Relaxed structures: Ti3Fe8Pt

One point defect at a time was put into Ti3Fe8Pt: Ti vacancy (next to 12 Fe and 4 Ti); Ti-on-Fe antisite (site 2 of 4); Ti-on-Fe antisite (site 3 of 4). The perfect cell has 36 atoms. Its lattice was held, and the atoms relaxed.

Ti3Fe8Pt (P3m1), spin-polarized, relaxed in r2SCAN (doubtful):
{"group": "P3m1", "cell": {"a": 4.823, "c": 7.834}, "sites": [["Fe", "1b", "1/3", "2/3", 0.0532], ["Fe", "1b", "1/3", "2/3", 0.5544], ["Fe", "3d", 0.1646, 0.3291, 0.3044], ["Fe", "3d", 0.5025, 0.005, 0.8027], ["Pt", "1c", "2/3", "1/3", 0.109], ["Ti", "1a", 0, 0, 0.004], ["Ti", "1a", 0, 0, 0.6133], ["Ti", "1c", "2/3", "1/3", 0.4758]]}

Ti3Fe8Pt (P3m1), spin-polarized, relaxed in PBEsol:
{"group": "P3m1", "cell": {"a": 4.655, "c": 7.609}, "sites": [["Fe", "1b", "1/3", "2/3", 0.4452], ["Fe", "1b", "1/3", "2/3", 0.9516], ["Fe", "3d", 0.1638, 0.3276, 0.6957], ["Fe", "3d", 0.5044, 0.0088, 0.1984], ["Pt", "1c", "2/3", "1/3", 0.886], ["Ti", "1a", 0, 0, 0.003], ["Ti", "1a", 0, 0, 0.3818], ["Ti", "1c", "2/3", "1/3", 0.5189]]}

A neutral Ti vacancy (next to 12 Fe and 4 Ti) in Ti3Fe8Pt (P3m1), 36-atom cell, spin-polarized, relaxed in r2SCAN (doubtful):
{"group": "P31m", "cell": {"a": 8.353, "c": 7.834}, "sites": [["Fe", "3c", 0, 0.1647, 0.2994], ["Fe", "3c", 0, 0.3323, 0.5535], ["Fe", "3c", 0, 0.3373, 0.0517], ["Fe", "3c", 0, 0.5036, 0.8016], ["Fe", "6d", 0.1656, 0.8316, 0.8031], ["Fe", "6d", 0.1674, 0.5047, 0.3043], ["Pt", "3c", 0, 0.6689, 0.1126], ["Ti", "1a", 0, 0, 0.9896], ["Ti", "2b", "1/3", "2/3", 0.0023], ["Ti", "2b", "1/3", "2/3", 0.6144], ["Ti", "3c", 0, 0.6784, 0.4835]]}

A neutral Ti vacancy (next to 12 Fe and 4 Ti) in Ti3Fe8Pt (P3m1), 36-atom cell, spin-polarized, relaxed in PBEsol (doubtful):
{"group": "P31m", "cell": {"a": 8.063, "c": 7.609}, "sites": [["Fe", "3c", 0, 0.4947, 0.197], ["Fe", "3c", 0, 0.6645, 0.4448], ["Fe", "3c", 0, 0.6667, 0.9499], ["Fe", "3c", 0, 0.8369, 0.7002], ["Fe", "6d", 0.1642, 0.3351, 0.1997], ["Fe", "6d", 0.1687, 0.665, 0.6948], ["Pt", "3c", 0, 0.3333, 0.886], ["Ti", "1a", 0, 0, 0.0211], ["Ti", "2b", "1/3", "2/3", 0.002], ["Ti", "2b", "1/3", "2/3", 0.3833], ["Ti", "3c", 0, 0.3152, 0.5112]]}

A neutral Ti-on-Fe antisite (site 2 of 4) in Ti3Fe8Pt (P3m1), 36-atom cell, spin-polarized, relaxed in r2SCAN (doubtful):
{"group": "P31m", "cell": {"a": 8.353, "c": 7.834}, "sites": [["Fe", "1a", 0, 0, 0.5563], ["Fe", "2b", "1/3", "2/3", 0.0526], ["Fe", "2b", "1/3", "2/3", 0.554], ["Fe", "3c", 0, 0.1704, 0.7983], ["Fe", "3c", 0, 0.8288, 0.3112], ["Fe", "6d", 0.1646, 0.6663, 0.304], ["Fe", "6d", 0.1648, 0.4964, 0.802], ["Pt", "3c", 0, 0.3289, 0.1098], ["Ti", "1a", 0, 0, 0.0557], ["Ti", "3c", 0, 0.3332, 0.4765], ["Ti", "3c", 0, 0.6558, 0.0013], ["Ti", "3c", 0, 0.6642, 0.6134]]}

A neutral Ti-on-Fe antisite (site 2 of 4) in Ti3Fe8Pt (P3m1), 36-atom cell, spin-polarized, relaxed in PBEsol:
{"group": "P31m", "cell": {"a": 8.063, "c": 7.609}, "sites": [["Fe", "1a", 0, 0, 0.4443], ["Fe", "2b", "1/3", "2/3", 0.4468], ["Fe", "2b", "1/3", "2/3", 0.9502], ["Fe", "3c", 0, 0.1751, 0.6822], ["Fe", "3c", 0, 0.8277, 0.2028], ["Fe", "6d", 0.1633, 0.4986, 0.6979], ["Fe", "6d", 0.1635, 0.6679, 0.1995], ["Pt", "3c", 0, 0.671, 0.8863], ["Ti", "1a", 0, 0, 0.9425], ["Ti", "3c", 0, 0.3338, 0.3837], ["Ti", "3c", 0, 0.346, 0.0071], ["Ti", "3c", 0, 0.6645, 0.5186]]}

A neutral Ti-on-Fe antisite (site 3 of 4) in Ti3Fe8Pt (P3m1), 36-atom cell, spin-polarized, relaxed in r2SCAN (doubtful):
36
Lattice="0 0 7.8337 0 8.3529 0 -7.2338 -4.1764 0" pbc="T T T"
Ti -6.064 -2.068 1.484
Fe -2.413 -0.024 1.548
Fe -6.009 2.102 1.548
Fe -3.636 2.096 1.544
Fe -4.805 4.138 1.542
Fe -3.574 6.269 1.542
Fe -1.222 6.278 1.544
Fe -1.226 2.102 1.564
Fe -0.022 4.188 1.564
Ti -2.407 4.174 3.03
Ti -4.801 0.044 3.057
Ti -0.028 8.312 3.057
Fe -7.232 1.393 3.5
Fe -2.411 1.39 3.5
Fe -4.821 5.568 3.499
Ti -2.421 -1.396 4.105
Ti -4.825 2.795 4.105
Ti -0.017 2.794 4.14
Fe -6.047 -3.488 5.444
Fe -4.826 -1.372 5.444
Fe -2.417 2.806 5.45
Fe -3.599 4.862 5.444
Fe -1.228 4.867 5.45
Fe -6.013 0.694 5.452
Fe -3.628 0.692 5.454
Fe -1.197 0.684 5.452
Fe -0.003 6.973 5.454
Pt -7.226 -1.396 6.973
Pt -4.821 2.792 6.973
Pt -2.417 6.956 6.973
Fe -7.229 1.373 7.419
Fe -2.393 1.397 7.419
Fe -4.795 5.553 7.384
Ti -4.777 0.051 7.785
Ti -2.399 4.17 7.808
Ti -0.022 8.287 7.785

A neutral Ti-on-Fe antisite (site 3 of 4) in Ti3Fe8Pt (P3m1), 36-atom cell, spin-polarized, relaxed in PBEsol:
36
Lattice="0 0 7.6088 0 8.0632 0 -6.9829 -4.0316 0" pbc="T T T"
Ti -4.601 0.06 0.003
Ti -2.324 4.029 0.007
Ti -0.025 7.986 0.003
Ti -5.868 -1.987 1.453
Fe -2.323 -0.034 1.516
Fe -5.787 2.029 1.516
Fe -3.519 2.043 1.52
Fe -1.183 2.05 1.525
Fe -4.647 3.979 1.502
Fe -0.039 4.032 1.525
Fe -3.442 6.066 1.502
Fe -1.201 6.058 1.52
Ti -4.629 0.05 2.937
Ti -2.336 4.037 2.909
Ti -0.03 8.015 2.937
Fe -4.657 -2.687 3.405
Fe -2.325 1.348 3.395
Fe -0.002 5.371 3.395
Ti -2.332 -1.345 3.952
Ti -4.657 2.692 3.952
Ti -0.011 2.694 3.974
Fe -5.84 -3.367 5.29
Fe -4.659 -1.322 5.29
Fe -5.802 0.663 5.303
Fe -3.512 0.66 5.294
Fe -1.147 0.661 5.303
Fe -6.982 2.711 5.294
Fe -2.327 2.705 5.293
Fe -3.456 4.683 5.274
Fe -1.178 4.694 5.293
Pt -6.978 -1.347 6.736
Pt -2.331 -1.346 6.739
Pt -4.655 2.692 6.739
Fe -6.982 1.331 7.242
Fe -2.316 1.35 7.242
Fe -4.607 5.347 7.195
